Relaxed crystal structures

Tl2MoS4 (I-42m), relaxed in r2SCAN+rVV10:
{"group": "I-42m", "cell": {"a": 7.566, "c": 7.08}, "sites": [["Tl", "4c", 0, 0.5, 0], ["Mo", "2a", 0, 0, 0], ["S", "8i", 0.1691, 0.1691, 0.1751]]}
